Relaxed structures from a DFT study of a free-standing (011) film of 5 cation layers cut from polar orthorhombic (Pmn21) HfO2; indexed on a 3.4 × 5.1 × 3.8 Å cell, 1×2 cell, with 1 × (O²⁻ added on the positive face and O²⁻ taken off on the negative face) per 87 Å² cell

They can include metastable forms, forms that only their symmetry keeps from distorting, and reference structures, such as a clean host or a free molecule. Many lattices were held, and may come from another functional. Learned potentials proposed many of the starting structures, and made any amorphous part.

A film (40 Hf and 80 O atoms), relaxed in r2SCAN+rVV10:
120
Lattice="6.8114 0 0 6.8114 12.7551 0 0 0 28.5" pbc="T T F"
O 7.25 12.42 6.997
O 8.506 4.233 7.105
O 3.451 0.219 7.265
O 4.919 3.579 7.297
O 6.844 6.584 7.338
O 10.238 7.477 7.259
O 11.902 10.011 7.39
O 8.725 9.851 7.573
O 6.847 2.197 7.888
Hf 6.72 4.415 7.939
Hf 10.326 11.018 8.045
Hf 1.599 0.926 8.053
Hf 4.951 1.484 8.133
Hf 5.196 7.579 8.092
Hf 8.466 7.704 8.145
Hf 3.286 4.397 8.249
Hf 6.888 10.849 8.167
O 3.095 2.356 8.645
O 6.727 8.748 8.719
O 4.988 5.64 8.84
O 12.156 12.305 8.972
O 8.903 5.951 9.098
O 8.584 11.965 9.1
O 7.105 4.045 9.883
O 10.614 10.38 9.937
O 5.106 2.057 10.083
O 8.653 8.419 10.102
O 4.831 7.884 10.159
O 1.392 1.444 10.251
O 3.429 4.259 10.379
O 6.849 10.714 10.354
O 6.828 6.535 10.773
Hf 6.707 8.645 10.9
O 3.42 0.138 10.979
Hf 3.196 2.226 10.953
Hf 8.409 5.323 11.035
Hf 4.96 5.69 11.007
Hf 11.845 11.695 11.033
Hf 8.33 12.086 11.168
Hf 6.695 2.444 11.282
Hf 10.17 8.832 11.304
O 9.941 6.614 11.628
O 6.498 0.275 11.666
O 8.495 3.401 11.969
O 11.988 9.809 12.006
O 5.562 4.04 12.083
O 8.988 10.396 12.101
O 7.414 8.3 12.766
O 3.875 1.973 12.874
O 5.189 6.612 12.861
O 1.702 0.189 13.105
O 8.137 5.705 13.193
O 11.61 12.131 13.268
O 6.788 2.267 13.408
O 10.269 8.656 13.432
O 3.413 4.48 13.811
Hf 10.05 6.562 13.785
Hf 6.61 0.216 13.95
O 6.86 10.904 13.856
Hf 8.385 9.613 14.03
Hf 4.989 3.286 14.07
Hf 8.335 3.664 14.097
Hf 11.729 10.086 14.105
Hf 3.294 0.418 14.288
Hf 6.621 6.778 14.251
O 6.511 4.567 14.719
O 9.845 11.023 14.656
O 8.569 7.634 14.926
O 5.111 1.378 15.036
O 5.923 8.577 14.999
O 2.182 2.018 15.13
O 4.554 6.397 15.322
O 7.287 12.693 15.895
O 8.618 4.5 16.011
O 11.92 10.983 16.014
O 8.182 10.034 16.243
O 4.681 3.669 16.282
O 3.37 0.248 16.441
O 6.879 6.617 16.497
O 10.324 8.915 16.58
Hf 6.644 4.548 16.848
O 6.835 2.479 16.942
Hf 4.911 7.528 16.939
Hf 10.016 10.935 16.857
Hf 8.369 8.016 16.966
Hf 1.58 1.228 17.15
Hf 4.898 1.642 17.137
Hf 6.68 11.101 17.195
Hf 3.194 4.624 17.455
O 9.765 6.631 17.486
O 6.393 8.929 17.634
O 3.078 2.464 17.884
O 8.506 12.023 18.017
O 5.171 5.517 18.05
O 12.312 12.659 18.144
O 7.965 4.771 18.464
O 10.663 10.517 18.768
O 5.226 2.437 19.04
O 8.497 8.582 18.978
O 4.761 7.853 19.149
O 1.252 1.457 19.345
O 6.781 10.836 19.301
O 3.397 4.509 19.648
Hf 6.507 8.809 19.694
Hf 4.877 5.933 20.028
Hf 11.809 11.783 20.008
Hf 3.264 2.392 20.125
Hf 8.249 12.162 20.062
Hf 10.045 8.968 20.21
O 3.365 0.232 20.297
Hf 8.23 5.272 20.343
O 6.821 6.927 20.451
Hf 6.451 2.417 20.581
O 6.245 4.527 20.662
O 9.903 6.83 20.825
O 6.509 0.158 20.92
O 11.884 9.831 20.901
O 8.925 10.442 20.965
O 8.431 3.342 21.092
O 4.676 2.372 21.503

A film (40 Hf and 80 O atoms), relaxed in r2SCAN+rVV10:
120
Lattice="6.8114 0 0 6.8114 12.7551 0 0 0 28.5" pbc="T T F"
O 5.138 4.52 7.004
O 8.508 4.518 7.003
O 6.823 0.311 7.238
O 3.416 0.225 7.266
O 10.231 6.973 7.252
O 6.824 7.694 7.314
O 8.417 10.193 7.57
O 12.042 10.193 7.569
Hf 3.417 4.865 7.944
O 3.416 2.65 7.975
Hf 6.823 4.722 8.026
Hf 1.743 1.429 8.064
Hf 5.091 1.43 8.065
O 6.823 2.643 8.052
Hf 5.031 7.934 8.116
Hf 8.618 7.935 8.115
Hf 10.23 11.116 8.236
Hf 6.823 11.285 8.172
O 10.232 9.018 8.759
O 5.217 6.076 9.001
O 8.431 6.075 8.998
O 8.543 12.387 9.068
O 11.914 12.387 9.067
O 1.719 2.085 10.036
O 5.112 2.089 10.035
O 3.417 4.436 10.096
O 5.273 8.446 10.139
O 8.373 8.457 10.13
O 6.822 4.407 10.156
O 6.822 10.812 10.236
O 10.229 10.905 10.305
Hf 5.135 5.634 11.022
Hf 8.517 5.62 11.017
Hf 10.229 8.924 11.028
Hf 3.414 2.58 11.136
Hf 8.526 12.017 11.138
Hf 11.927 12.015 11.139
O 6.815 0.435 11.249
Hf 6.821 2.56 11.151
O 10.223 6.802 11.161
O 3.419 0.458 11.261
O 6.835 6.741 11.349
Hf 6.825 8.931 11.286
O 8.513 3.747 12.013
O 5.128 3.753 12.013
O 8.551 10.137 12.067
O 11.913 10.134 12.068
O 3.408 2.216 13.214
O 6.818 2.225 13.237
O 8.529 6.133 13.193
O 5.129 6.195 13.17
O 10.237 8.56 13.219
O 8.519 12.613 13.171
O 11.921 12.566 13.191
O 6.833 8.575 13.311
Hf 5.088 3.378 14.123
Hf 8.546 3.422 14.137
Hf 8.543 9.727 14.134
Hf 11.918 9.773 14.137
Hf 3.398 0.337 14.223
Hf 6.817 0.327 14.202
O 3.444 4.551 14.207
Hf 6.832 6.664 14.2
Hf 10.238 6.669 14.211
O 6.847 10.923 14.267
O 10.199 10.921 14.384
O 6.779 4.495 14.501
O 5.064 1.527 15.054
O 1.759 1.577 15.091
O 5.159 7.919 15.103
O 8.547 7.868 15.082
O 8.652 4.067 16.193
O 8.46 10.203 16.249
O 11.967 10.406 16.181
O 6.822 12.724 16.249
O 3.372 0.045 16.292
O 4.948 3.823 16.303
O 3.481 6.303 16.305
O 6.848 6.395 16.304
O 6.84 2.306 16.999
Hf 6.82 4.386 17.061
Hf 1.653 1.148 17.228
Hf 5.055 1.309 17.161
Hf 5.11 7.471 17.162
Hf 8.581 7.6 17.183
O 10.318 8.716 17.155
Hf 10.222 10.831 17.186
Hf 6.809 10.894 17.173
Hf 3.376 4.484 17.459
O 3.24 2.326 17.72
O 6.736 8.66 17.667
O 8.548 11.981 18.053
O 11.873 12.219 18.14
O 5.23 5.594 18.168
O 8.694 5.861 18.26
O 7.408 3.863 18.911
O 5.253 2.027 19.068
O 8.682 8.335 19.108
O 10.309 10.5 19.201
O 6.751 10.725 19.216
O 4.916 7.873 19.314
O 1.432 1.296 19.393
O 3.512 4.331 19.601
Hf 6.84 8.773 19.929
Hf 8.362 11.953 20.098
Hf 3.397 2.245 20.231
Hf 4.988 5.864 20.188
Hf 11.86 11.679 20.172
Hf 8.272 5.13 20.251
Hf 10.118 8.801 20.439
Hf 6.632 2.454 20.489
O 6.938 6.806 20.511
O 3.373 0.038 20.632
O 6.267 4.489 20.95
O 13.464 12.736 20.897
O 10.077 6.707 20.965
O 11.927 9.808 21.061
O 8.439 9.912 21.055
O 1.772 3.247 21.161
O 4.854 2.295 21.497

A film (40 Hf and 80 O atoms), relaxed in r2SCAN+rVV10:
120
Lattice="6.8114 0 0 6.8114 12.7551 0 0 0 28.4" pbc="T T F"
O 5.089 4.497 6.986
O 8.533 4.495 6.986
O 6.811 0.205 7.231
O 3.405 0.295 7.206
O 6.81 6.944 7.248
O 10.215 7.692 7.291
O 8.62 10.173 7.543
O 11.811 10.173 7.542
O 6.811 2.626 7.945
Hf 6.811 4.842 7.921
Hf 1.673 1.411 8.034
Hf 5.138 1.409 8.034
O 3.406 2.622 8.042
Hf 3.405 4.698 8.015
Hf 5.194 7.914 8.1
Hf 8.425 7.914 8.103
Hf 10.216 11.266 8.137
Hf 6.81 11.097 8.205
O 6.809 8.999 8.74
O 4.984 6.055 8.982
O 8.634 6.055 8.983
O 8.493 12.371 9.034
O 11.941 12.369 9.034
O 1.696 2.071 10.007
O 5.117 2.069 10.008
O 6.81 4.417 10.063
O 4.942 8.419 10.116
O 8.673 8.419 10.119
O 3.405 4.391 10.155
O 10.215 10.792 10.194
O 6.811 10.892 10.275
Hf 5.098 5.609 11.001
Hf 8.516 5.612 11.003
Hf 6.806 8.909 11.004
Hf 3.407 2.532 11.113
Hf 6.813 2.561 11.115
O 6.806 6.792 11.088
Hf 8.513 12.001 11.102
Hf 11.923 12 11.104
O 3.405 0.412 11.191
O 6.815 0.447 11.245
Hf 10.215 8.931 11.267
O 10.212 6.705 11.422
O 5.139 3.725 11.99
O 8.484 3.728 11.99
O 8.501 10.128 12.031
O 11.927 10.129 12.031
O 8.521 12.602 13.143
O 11.926 12.611 13.134
O 3.406 2.183 13.184
O 6.822 2.215 13.224
O 5.176 6.116 13.161
O 8.427 6.119 13.164
O 6.797 8.549 13.172
O 10.216 8.575 13.286
Hf 5.096 3.38 14.094
Hf 8.513 3.382 14.094
Hf 10.209 6.638 14.113
Hf 11.934 9.737 14.116
Hf 8.502 9.768 14.111
Hf 3.415 0.293 14.192
Hf 6.817 0.304 14.162
O 3.396 4.521 14.192
Hf 6.796 6.711 14.219
O 6.808 10.924 14.227
O 10.225 10.928 14.221
O 6.801 4.461 14.517
O 8.489 7.91 15.034
O 1.761 1.527 15.075
O 5.091 1.525 15.056
O 5.106 7.884 15.063
O 11.925 10.397 16.149
O 4.965 3.887 16.226
O 8.603 3.892 16.242
O 10.157 6.323 16.222
O 8.527 10.414 16.154
O 6.828 12.696 16.233
O 6.815 6.355 16.294
O 10.242 12.74 16.273
Hf 5.186 1.086 17.118
Hf 1.715 1.162 17.147
O 6.851 2.285 17.134
Hf 6.765 4.417 17.053
Hf 8.511 7.553 17.117
Hf 5.1 7.6 17.214
O 6.81 8.721 17.183
O 10.214 8.719 17.159
Hf 6.82 10.792 17.212
Hf 10.234 10.803 17.226
Hf 3.359 4.536 17.296
O 3.457 2.188 17.686
O 5.034 5.701 18.091
O 11.953 11.995 18.121
O 8.511 12.075 18.111
O 8.498 5.742 18.212
O 6.619 4.022 19.069
O 8.534 8.255 19.069
O 5.396 1.559 19.165
O 5.096 8.228 19.182
O 3.331 4.152 19.343
O 6.848 10.504 19.29
O 10.238 10.512 19.29
O 1.652 1.642 19.37
Hf 3.64 2.154 19.861
Hf 5.08 5.171 20.078
Hf 11.992 11.549 20.181
Hf 8.521 11.787 20.158
Hf 8.508 5.716 20.331
Hf 6.902 2.499 20.354
Hf 6.925 8.63 20.404
Hf 10.096 8.652 20.419
O 6.578 6.452 20.47
O 3.51 0.099 20.614
O 3.634 6.47 20.603
O 6.806 12.706 20.838
O 5.034 3.267 21.062
O 8.555 10.051 21.138
O 8.098 3.9 21.194
O 11.957 9.776 21.211
O 8.479 7.596 21.414
